Relaxed structures: Pm-3m ZrRu(100) on Fm-3m Au(100)

4 cells of ZrRu(100) on 5 of Au(100), with [001] along [01-3]; the film is strained by −0.1% and −0.1% in the plane and +0.1% along its normal. The learned potential PET-MAD placed the film on the substrate, for up to three pairs of terminations. DFT then relaxed up to 6 Å on each side of the interface, with the rest of the substrate held and the rest of the film rigid, and the same atoms of each slab alone.

The interface (30 Au, 16 Ru and 16 Zr atoms), relaxed in r2SCAN+rVV10:
62
Lattice="2.9074 5.8147 0 -5.8147 2.9074 0 0 0 38.4" pbc="T T F"
Au -1.451 1.448 7.328
Au -4.358 4.355 7.328
Au -1.451 4.355 7.328
Au 1.456 4.355 7.328
Au -1.451 7.262 7.328
Au -2.906 2.9 9.364
Au 0.001 2.9 9.364
Au -2.906 5.807 9.364
Au 0.001 5.807 9.364
Au -2.906 8.715 9.364
Au -1.447 1.457 11.432
Au -4.354 4.364 11.432
Au -1.447 4.364 11.432
Au 1.46 4.364 11.432
Au -1.447 7.271 11.432
Au -5.807 2.911 13.436
Au -2.883 2.903 13.488
Au 0.016 2.929 13.488
Au -2.908 5.802 13.488
Au -0.009 5.828 13.488
Au -1.393 1.44 15.513
Au -4.371 4.312 15.515
Au -1.445 4.366 15.544
Au 1.48 4.418 15.515
Au -1.498 7.29 15.517
Au -2.868 2.847 17.57
Au 0.072 2.938 17.57
Au -2.964 5.789 17.573
Au -0.017 5.883 17.573
Au -5.802 2.908 18.122
Zr -1.191 2.054 19.857
Zr -3.748 4.108 19.858
Zr 0.864 4.612 19.857
Zr -1.695 6.666 19.859
Ru -5.804 2.907 21.522
Ru -1.442 4.361 21.515
Ru -2.896 1.453 21.658
Ru -4.349 5.814 21.658
Zr -0.754 2.166 23.206
Zr -3.637 3.672 23.206
Zr 0.753 5.049 23.206
Zr -2.13 6.555 23.206
Ru -2.896 1.453 24.828
Ru -5.803 2.907 24.807
Ru -1.442 4.36 24.809
Ru -4.349 5.814 24.828
Zr -0.715 2.18 26.48
Zr -3.623 3.634 26.48
Zr 0.738 5.087 26.48
Zr -2.169 6.541 26.48
Ru -2.895 1.449 28.039
Ru -5.803 2.903 28.039
Ru -1.442 4.356 28.039
Ru -4.349 5.81 28.039
Zr -0.715 2.173 29.773
Zr -3.622 3.627 29.773
Zr 0.739 5.08 29.773
Zr -2.169 6.534 29.773
Ru -1.442 4.352 31.027
Ru -4.349 5.805 31.027
Ru 0.012 7.259 31.027
Ru -2.896 8.713 31.027

The strained slab of Pm-3m ZrRu(100) alone (16 Ru and 16 Zr atoms), relaxed in r2SCAN+rVV10:
32
Lattice="2.9074 5.8147 0 -5.8147 2.9074 0 0 0 25.6" pbc="T T F"
Zr -0.714 2.179 7.339
Zr -3.62 3.634 7.339
Zr 0.742 5.085 7.339
Zr -2.165 6.541 7.339
Ru -2.893 1.452 8.844
Ru -5.8 2.906 8.844
Ru -1.439 4.36 8.844
Ru -4.347 5.814 8.844
Zr -0.715 2.178 10.552
Zr -3.62 3.635 10.552
Zr 0.742 5.084 10.552
Zr -2.164 6.541 10.552
Ru -2.893 1.452 12.133
Ru -5.8 2.906 12.132
Ru -1.439 4.36 12.132
Ru -4.347 5.814 12.133
Zr -0.713 2.18 13.799
Zr -3.62 3.634 13.799
Zr 0.741 5.087 13.799
Zr -2.166 6.541 13.799
Ru -2.893 1.449 15.358
Ru -5.8 2.903 15.358
Ru -1.439 4.357 15.358
Ru -4.346 5.81 15.358
Zr -0.712 2.173 17.092
Zr -3.62 3.627 17.092
Zr 0.741 5.081 17.092
Zr -2.166 6.534 17.092
Ru -1.439 4.352 18.346
Ru -4.346 5.806 18.346
Ru 0.014 7.259 18.346
Ru -2.893 8.713 18.346

The interface (30 Au, 16 Ru and 16 Zr atoms), relaxed in r2SCAN+rVV10:
62
Lattice="2.9074 5.8147 0 -5.8147 2.9074 0 0 0 38.4" pbc="T T F"
Au -1.451 1.448 7.382
Au -4.358 4.355 7.382
Au -1.451 4.355 7.382
Au 1.456 4.355 7.382
Au -1.451 7.262 7.382
Au -2.906 2.9 9.419
Au 0.001 2.9 9.419
Au -2.906 5.807 9.419
Au 0.001 5.807 9.419
Au -2.906 8.715 9.419
Au -1.447 1.457 11.486
Au -4.354 4.364 11.486
Au -1.447 4.364 11.486
Au 1.46 4.364 11.486
Au -1.447 7.271 11.486
Au -5.793 2.917 13.544
Au -2.913 2.905 13.544
Au 0.003 2.925 13.543
Au -2.898 5.817 13.507
Au 0.015 5.805 13.544
Au -1.443 1.459 15.533
Au 1.522 4.321 15.606
Au -4.31 4.42 15.61
Au -1.502 4.404 15.608
Au -1.485 7.215 15.607
Au -3.006 2.707 17.613
Au -0.19 3.016 17.611
Au -5.702 3.112 17.61
Au 0.209 5.711 17.6
Au -2.89 5.813 17.898
Ru 0.865 2.142 19.834
Ru -2.125 3.747 19.836
Ru 2.164 4.961 19.836
Ru -0.823 6.563 19.838
Zr -1.433 1.446 21.083
Zr -4.341 2.899 21.164
Zr 0.02 4.353 21.172
Zr -2.887 5.807 21.272
Ru 0.741 2.167 22.906
Ru -2.155 3.619 22.906
Ru 2.195 5.087 22.906
Ru -0.7 6.54 22.906
Zr -1.433 1.446 24.425
Zr -4.34 2.9 24.45
Zr 0.02 4.353 24.452
Zr -2.887 5.807 24.483
Ru 0.748 2.173 26.107
Ru -2.16 3.626 26.107
Ru 2.201 5.08 26.107
Ru -0.706 6.534 26.107
Zr -1.429 1.45 27.73
Zr -4.336 2.903 27.73
Zr 0.025 4.357 27.73
Zr -2.883 5.811 27.73
Ru 0.748 2.17 29.422
Ru -2.159 3.624 29.422
Ru 2.201 5.077 29.422
Ru -0.706 6.531 29.422
Zr -1.43 1.451 30.979
Zr -4.337 2.905 30.979
Zr 0.024 4.359 30.979
Zr -2.884 5.812 30.979

The strained slab of Pm-3m ZrRu(100) alone (16 Ru and 16 Zr atoms), relaxed in r2SCAN+rVV10:
32
Lattice="2.9074 5.8147 0 -5.8147 2.9074 0 0 0 25.6" pbc="T T F"
Ru 0.75 2.167 7.302
Ru -2.157 3.62 7.302
Ru 2.204 5.074 7.302
Ru -0.704 6.528 7.302
Zr -1.43 1.441 8.6
Zr -4.338 2.895 8.6
Zr 0.023 4.348 8.6
Zr -2.884 5.802 8.6
Ru 0.75 2.168 10.323
Ru -2.158 3.622 10.323
Ru 2.203 5.075 10.323
Ru -0.704 6.529 10.323
Zr -1.431 1.443 11.874
Zr -4.338 2.897 11.874
Zr 0.023 4.35 11.874
Zr -2.885 5.804 11.874
Ru 0.749 2.17 13.523
Ru -2.158 3.623 13.523
Ru 2.203 5.077 13.523
Ru -0.704 6.531 13.523
Zr -1.427 1.446 15.146
Zr -4.335 2.9 15.146
Zr 0.026 4.354 15.146
Zr -2.881 5.808 15.146
Ru 0.749 2.167 16.838
Ru -2.158 3.62 16.838
Ru 2.203 5.074 16.838
Ru -0.704 6.528 16.838
Zr -1.429 1.448 18.395
Zr -4.336 2.902 18.395
Zr 0.025 4.356 18.395
Zr -2.882 5.809 18.395
